Relaxed crystal structures

PbHB2O4F (P1), relaxed in r2SCAN+rVV10:
{"group": "P1", "cell": {"a": 4.512, "b": 4.619, "c": 4.799, "alpha": 93.63, "beta": 89.34, "gamma": 119.5}, "sites": [["Pb", "1a", 0, 0, 0], ["O", "1a", 0.436, 0.0567, 0.3209], ["O", "1a", 0.0299, 0.4671, 0.3206], ["O", "1a", 0.621, 0.6471, 0.3181], ["B", "1a", 0.3637, 0.7366, 0.4257], ["B", "1a", 0.6962, 0.3944, 0.416], ["O", "1a", 0.3784, 0.7741, 0.7336], ["F", "1a", 0.6954, 0.4142, 0.7216], ["H", "1a", 0.2909, 0.5561, 0.8016]]}

BiBeHBO4(OH) (P1), relaxed in r2SCAN:
{"group": "P1", "cell": {"a": 4.689, "b": 4.756, "c": 5.017, "alpha": 99.95, "beta": 83.58, "gamma": 120.7}, "sites": [["Bi", "1a", 0, 0, 0], ["O", "1a", 0.375, 0.0777, 0.2638], ["O", "1a", 0.9698, 0.441, 0.2584], ["O", "1a", 0.6124, 0.6648, 0.255], ["Be", "1a", 0.3161, 0.7481, 0.3737], ["B", "1a", 0.6534, 0.4132, 0.3538], ["O", "1a", 0.3458, 0.8275, 0.701], ["O", "1a", 0.6316, 0.4628, 0.6587], ["H", "1a", 0.3875, 0.6625, 0.7483], ["H", "1a", 0.6031, 0.2616, 0.7119]]}

BeSbHBO4(OH) (P1), relaxed in r2SCAN+rVV10:
{"group": "P1", "cell": {"a": 4.579, "b": 4.67, "c": 4.833, "alpha": 97.74, "beta": 83.18, "gamma": 120.06}, "sites": [["Sb", "1a", 0, 0, 0], ["O", "1a", 0.3537, 0.0662, 0.2574], ["O", "1a", 0.9652, 0.4089, 0.2628], ["O", "1a", 0.6262, 0.6697, 0.2551], ["Be", "1a", 0.3038, 0.7287, 0.3781], ["B", "1a", 0.6456, 0.3955, 0.3575], ["O", "1a", 0.3135, 0.7913, 0.7138], ["O", "1a", 0.6123, 0.4294, 0.6661], ["H", "1a", 0.3634, 0.63, 0.7715], ["H", "1a", 0.6053, 0.234, 0.7245]]}

BiHB2O5 (P1), relaxed in r2SCAN:
{"group": "P1", "cell": {"a": 4.511, "b": 4.652, "c": 4.804, "alpha": 97.54, "beta": 90.38, "gamma": 120.42}, "sites": [["Bi", "1a", 0, 0, 0], ["O", "1a", 0.4742, 0.1334, 0.3136], ["O", "1a", 1.0704, 0.551, 0.327], ["O", "1a", 0.6712, 0.7385, 0.3323], ["B", "1a", 0.4082, 0.8282, 0.434], ["B", "1a", 0.7448, 0.4857, 0.439], ["O", "1a", 0.4554, 0.9172, 0.7442], ["O", "1a", 0.7446, 0.5136, 0.7405], ["H", "1a", 0.5893, 0.1818, 0.7716]]}

Sb(OH)F2 (Cc), relaxed in r2SCAN:
{"group": "Cc", "cell": {"a": 5.407, "b": 7.434, "c": 7.003, "beta": 92}, "sites": [["Sb", "4a", 0, 0.2073, 0.25], ["F", "4a", 0.2519, 0.2702, 0.4591], ["F", "4a", 0.2384, 0.301, 0.0686], ["O", "4a", 0.3819, -0.0423, 0.275], ["H", "4a", 0.4565, 0.009, 0.3903]]}

Bi(OH)F2 (Cc), relaxed in r2SCAN:
{"group": "Cc", "cell": {"a": 4.89, "b": 7.377, "c": 7.109, "beta": 89.15}, "sites": [["Bi", "4a", 0, 0.189, 0.25], ["F", "4a", 0.2982, 0.3023, 0.442], ["F", "4a", 0.2947, 0.328, 0.0614], ["O", "4a", 0.3647, -0.0248, 0.2854], ["H", "4a", 0.461, 0.0179, 0.395]]}

BiBeHBO4(OH) (P1), relaxed in r2SCAN+rVV10:
{"group": "P1", "cell": {"a": 4.643, "b": 4.756, "c": 4.926, "alpha": 95.89, "beta": 79.3, "gamma": 119.85}, "sites": [["Bi", "1a", 0, 0, 0], ["O", "1a", 0.3231, 0.0248, 0.2718], ["O", "1a", 0.9214, 0.3835, 0.2681], ["O", "1a", 0.5615, 0.6087, 0.2599], ["Be", "1a", 0.2496, 0.673, 0.3805], ["B", "1a", 0.5911, 0.3461, 0.3621], ["O", "1a", 0.1829, 0.6613, 0.7167], ["O", "1a", 0.5399, 0.3593, 0.6747], ["H", "1a", 0.3468, 0.6134, 0.7658], ["H", "1a", 0.7507, 0.3997, 0.7272]]}

BiBeHBO4(OH) (Cc), relaxed in r2SCAN+rVV10:
{"group": "Cc", "cell": {"a": 4.647, "b": 8.242, "c": 9.888, "beta": 78.93}, "sites": [["Bi", "4a", 0, 0.0043, 0], ["O", "4a", 0.3117, 0.0132, 0.1344], ["O", "4a", 0.731, 0.195, 0.1262], ["O", "4a", 0.2556, 0.3073, 0.1368], ["Be", "4a", 0.9125, 0.3361, 0.1893], ["B", "4a", 0.417, 0.1728, 0.1805], ["O", "4a", 0.8441, 0.3201, 0.3569], ["O", "4a", 0.3692, 0.1694, 0.3355], ["H", "4a", 0.0338, 0.3015, 0.3814], ["H", "4a", 0.558, 0.195, 0.361]]}

Bi2(OH)3F3 (P-6), relaxed in r2SCAN:
{"group": "P-6", "cell": {"a": 6.325, "c": 3.685}, "sites": [["Bi", "1a", 0, 0, 0], ["Bi", "1d", "1/3", "2/3", 0.5], ["O", "3j", 0.066, 0.4149, 0], ["H", "3j", 0.5042, 0.0828, 0], ["F", "3k", 0.2693, 0.2435, 0.5]]}

HBTeO4 (P1), relaxed in r2SCAN+rVV10:
{"group": "P1", "cell": {"a": 4.589, "b": 4.796, "c": 4.484, "alpha": 96.64, "beta": 106.15, "gamma": 123.85}, "sites": [["Te", "1a", 0, 0, 0], ["O", "1a", 0.5167, 0.1624, 0.1994], ["O", "1a", 1.198, 0.5491, 0.4338], ["O", "1a", 0.856, 0.8061, 0.325], ["B", "1a", 0.8606, 0.5225, 0.4258], ["O", "1a", 0.8633, 0.5622, 0.7549], ["H", "1a", 0.3567, -0.2616, 0.3575]]}
